Relaxed surfaces of Zr8O3N (C2/m)

Miller indices refer to the conventional cell with roughly a = 10.4 Å, b = 6.6 Å, c = 7.7 Å, beta = 132.2°. A slab's termination, or an adsorbate's site, needn't be the most stable one. Unless it was free, the lattice is the bulk crystal's, which may come from another functional.

A (11-1) slab (3 N, 9 O and 24 Zr atoms), relaxed in r2SCAN with the first 12 atoms held:
36
Lattice="6.1417 0 0 -1.7552 6.3323 0 0 0 27.8945" pbc="T T F"
Zr 4.149 1.157 12.49
Zr 3.25 4.313 12.534
O 0 0 12.719
O -0.878 3.166 12.719
Zr 1.137 2.019 12.904
Zr 0.238 5.175 12.947
Zr 5.042 3.129 15.024
Zr 4.181 6.251 15.024
O 0.883 1.947 15.214
N 0.005 5.113 15.214
Zr 2.865 0.764 15.404
Zr 1.971 3.974 15.404
O 2.559 2.411 7.613
Zr 0.654 3.594 7.648
O 1.679 5.589 7.596
Zr 1.52 0.423 7.656
Zr 4.526 1.252 8.029
Zr 3.656 4.435 8.019
Zr 2.424 2.365 10.043
Zr 1.534 5.56 10.038
N 4.401 1.228 10.228
O 3.525 4.385 10.238
Zr 0.229 0.095 10.431
Zr -0.626 3.208 10.427
Zr 0.606 1.869 17.507
Zr -0.249 5.04 17.477
O 2.627 0.737 17.703
O 1.758 3.879 17.709
Zr 3.76 2.74 17.899
Zr 2.882 5.909 17.909
Zr 2.527 0.718 19.923
Zr 1.648 3.835 19.932
Zr 5.468 1.538 20.296
N 3.573 2.689 20.271
Zr 4.582 4.649 20.299
O 2.711 5.862 20.353

A (110) slab (3 N, 9 O and 24 Zr atoms), relaxed in r2SCAN with the first 12 atoms held:
36
Lattice="6.1417 0 0 1.7659 6.3293 0 0 0 28.9291" pbc="T T F"
O 3.521 2.434 12.493
O 4.404 5.599 12.493
Zr 5.514 1.903 13.546
Zr 6.387 5.022 13.542
Zr 2.384 1.047 13.971
Zr 3.316 4.202 13.975
O 4.399 0.487 14.989
N 5.282 3.652 14.989
Zr 1.106 3.101 16.003
Zr 2.037 6.256 16.007
Zr 4.177 2.281 16.436
Zr 5.049 5.4 16.433
O 1.903 6.261 7.74
O 1.048 3.156 7.755
Zr 2.82 2.567 8.677
Zr 3.707 5.837 8.679
Zr 5.962 1.76 8.789
Zr 6.77 4.946 8.773
N 1.722 1.231 9.999
O 2.618 4.381 9.96
Zr 3.75 0.657 11.021
Zr 4.683 3.817 11.001
Zr 1.519 2.964 11.428
Zr 2.415 6.183 11.431
O 6.165 1.707 17.476
O 7.043 4.864 17.476
Zr 1.993 1.127 18.551
Zr 2.889 4.341 18.554
Zr 5.055 0.308 18.972
Zr 5.9 3.484 18.976
O 1.767 2.925 19.968
N 2.646 6.089 19.962
Zr 3.783 2.37 20.933
Zr 4.62 5.531 20.965
Zr 0.702 1.486 21.321
Zr 1.596 4.711 21.331

A (31-3) slab (5 N, 15 O and 40 Zr atoms), relaxed in r2SCAN with the first 24 atoms held:
60
Lattice="7.7032 0 0 -3.4973 10.5827 0 0 0 26.3118" pbc="T T F"
Zr 3.314 0.699 11.09
Zr 5.396 6.028 11.115
O 5.6 0.839 11.38
O 0 6.131 11.38
Zr 2.307 6.233 11.644
Zr 0.184 0.979 11.669
Zr 5.443 2.96 12.298
Zr -0.184 8.264 12.262
N 0 3.065 12.57
O 2.103 8.357 12.57
Zr 2.26 3.171 12.842
Zr 4.39 8.449 12.878
Zr -0.184 5.151 13.47
Zr 1.899 10.48 13.496
O 0 0 13.76
O 2.103 5.291 13.76
Zr 2.307 0.103 14.025
Zr 4.39 5.431 14.05
Zr -0.184 2.134 14.642
Zr 1.946 7.412 14.678
O 2.103 2.226 14.951
N 4.206 7.517 14.951
Zr -1.237 7.623 15.223
Zr 4.39 2.319 15.259
Zr 1.403 4.697 7.664
Zr 3.424 9.991 7.701
N 3.456 4.96 7.896
O -2.19 10.257 7.871
Zr 5.641 4.903 8.246
Zr 0.113 10.167 8.27
Zr 1.213 1.632 8.797
Zr 3.322 6.921 8.796
O 3.46 1.596 8.984
O -2.146 6.909 8.992
Zr 5.765 1.727 9.28
Zr 0.169 7.074 9.332
Zr 3.365 3.766 9.832
Zr -2.216 9.054 9.858
O 5.647 3.928 10.223
N 0.039 9.197 10.21
Zr 0.19 3.979 10.49
Zr 2.269 9.294 10.471
Zr 4.004 9.619 15.842
Zr 1.889 4.356 15.87
O 4.146 4.434 16.125
O -1.459 9.755 16.08
Zr -1.255 4.576 16.474
Zr 0.815 9.914 16.524
Zr 4.045 6.625 16.994
Zr 1.961 1.334 17.071
O -1.356 6.714 17.35
N 4.225 1.448 17.36
Zr 6.451 1.431 17.538
Zr 0.892 6.711 17.539
Zr -1.498 8.74 18.037
Zr 4.104 3.415 18.08
O 6.402 3.378 18.476
O 0.806 8.653 18.482
Zr 0.784 3.687 18.633
Zr 2.893 8.958 18.621

A (31-2) slab (4 N, 12 O and 32 Zr atoms), relaxed in r2SCAN with the first 18 atoms held:
48
Lattice="6.5711 0 0 -1.6394 9.9952 0 0 0 26.2132" pbc="T T F"
Zr -0.002 6.637 11.111
Zr 3.288 6.639 11.062
Zr 1.612 1.218 11.301
Zr 4.944 1.222 11.303
N -0.005 2.695 11.933
O 3.281 2.695 11.933
Zr 1.617 4.167 12.562
Zr 4.949 4.171 12.564
Zr 1.634 8.746 12.803
Zr 4.923 8.747 12.754
O 1.635 0.261 13.41
O 4.921 0.261 13.41
Zr -0.003 1.771 14.017
Zr 3.278 1.77 14.066
Zr 0.013 6.35 14.258
Zr 3.252 6.346 14.256
N 1.636 7.823 14.888
O 4.921 7.823 14.888
O 0.008 0.434 7.725
O 3.269 0.434 7.73
Zr 1.636 1.536 8.189
Zr 4.926 1.509 8.182
Zr 4.869 6.047 8.533
Zr 1.692 6.064 8.55
O -0.006 7.616 8.864
N 3.284 7.575 8.907
Zr 1.665 9.032 9.48
Zr 4.905 9.029 9.48
Zr 3.286 3.671 9.92
Zr -0.007 3.659 9.955
O 1.633 5.134 10.535
O 4.934 5.157 10.531
Zr 0.026 9.34 15.572
Zr 3.25 9.339 15.556
Zr 4.916 3.858 15.719
Zr 1.645 3.86 15.776
O -0.065 5.425 16.281
O 3.338 5.419 16.275
Zr 1.64 6.925 16.948
Zr 4.922 6.992 17.048
Zr -0.03 1.514 17.325
Zr 3.294 1.548 17.343
N 4.926 2.974 17.893
O 1.631 2.922 17.97
Zr -0.059 4.485 18.227
Zr 3.34 4.513 18.245
Zr 0.055 8.854 18.627
Zr 3.221 8.898 18.605

A (100) slab (3 N, 9 O and 24 Zr atoms), relaxed in r2SCAN with the first 16 atoms held:
36
Lattice="6.5766 0 0 0 7.6947 0 0 0 26.1998" pbc="T T F"
Zr 0 0.495 10.982
Zr 3.288 0.499 11.029
O 1.644 2.101 11.335
O 4.932 2.101 11.335
Zr 0 3.703 11.641
Zr 3.288 3.707 11.689
Zr 1.67 6.124 12.923
Zr 4.907 6.124 12.923
O 0 0 13.253
N 3.288 0 13.253
Zr 1.67 1.571 13.583
Zr 4.907 1.571 13.583
Zr 3.288 3.988 14.817
Zr 0 3.992 14.865
O 1.644 5.594 15.17
O 4.932 5.594 15.17
O 1.651 6.74 7.68
O 4.926 6.74 7.68
Zr 0 0.177 7.939
Zr 3.288 0.175 7.945
Zr 1.62 2.729 9.229
Zr 4.957 2.729 9.229
O 3.288 4.248 9.334
N 0 4.239 9.362
Zr 1.621 5.756 9.694
Zr 4.956 5.756 9.694
Zr 0 7.28 15.522
Zr 3.288 7.275 15.492
Zr 1.624 1.973 16.806
Zr 4.953 1.973 16.806
N 0 3.492 17.131
O 3.288 3.484 17.136
Zr 1.608 5.058 17.298
Zr 4.969 5.058 17.298
Zr 0 7.442 18.536
Zr 3.288 7.43 18.524

A (001) slab (2 N, 6 O and 16 Zr atoms), relaxed in r2SCAN:
24
Lattice="6.1417 0 0 -2.6206 5.5546 0 0 0 26.3782" pbc="T T F"
O 1.119 1.24 7.747
Zr 2.807 2.089 8.53
Zr -1.588 4.904 8.531
Zr -0.201 2.045 9.31
Zr 1.508 4.901 9.514
N -0.002 0.024 10.347
O 1.737 2.776 10.35
Zr 1.953 0.677 11.323
Zr 3.748 3.508 11.293
Zr 5.02 0.719 12.198
Zr 0.608 3.506 12.24
O 0.861 1.407 13.185
O 2.65 4.167 13.193
Zr -1.486 4.833 14.138
Zr 2.874 2.079 14.181
Zr -0.204 2.12 15.085
Zr 1.524 4.843 15.055
N 1.767 2.796 16.031
O 3.514 5.543 16.028
Zr 2.012 0.688 16.864
Zr 3.68 3.478 17.068
Zr 5.056 0.663 17.848
Zr 0.715 3.444 17.847
O 2.388 4.328 18.631

A (31-1) slab (4 N, 12 O and 32 Zr atoms), relaxed in r2SCAN with the first 18 atoms held:
48
Lattice="6.5711 0 0 1.6294 9.9903 0 0 0 26.684" pbc="T T F"
Zr 1.612 2.812 11.812
Zr 4.944 2.811 11.816
O 1.635 5.124 11.935
O 4.921 5.124 11.935
Zr 1.658 7.437 12.058
Zr 4.897 7.437 12.054
Zr 3.283 0.371 13.25
Zr 6.564 0.416 13.271
O 3.281 2.691 13.413
N 6.566 2.691 13.413
Zr 3.278 5.011 13.576
Zr 6.568 4.966 13.555
Zr 3.293 7.935 14.772
Zr 6.532 7.936 14.768
O 1.641 0.258 14.891
O 4.926 0.258 14.891
Zr 1.617 2.571 15.01
Zr 4.949 2.57 15.014
O 1.639 2.704 7.749
N 4.921 2.751 7.79
Zr 1.648 4.726 7.796
Zr 4.914 4.749 7.77
Zr 3.304 2.144 8.915
Zr 6.544 2.154 8.926
Zr 1.683 7.774 8.967
Zr 4.863 7.782 8.962
O 4.92 9.957 9.106
O 8.194 9.96 9.103
Zr 3.272 5.285 10.317
Zr 6.572 5.261 10.28
O 6.559 7.581 10.441
N 3.275 7.576 10.467
Zr 3.271 9.866 10.63
Zr 6.558 9.893 10.643
Zr 1.636 5.504 16.238
Zr 4.913 5.532 16.266
O 1.631 7.833 16.388
N 4.915 7.846 16.361
Zr 3.285 0.148 16.502
Zr 6.57 0.172 16.542
Zr 3.272 3.179 17.709
Zr 6.569 3.184 17.714
O 3.257 5.4 17.734
O 6.577 5.4 17.731
Zr 3.334 7.662 17.873
Zr 6.5 7.664 17.866
Zr 1.649 0.713 19.013
Zr 4.914 0.712 19.01
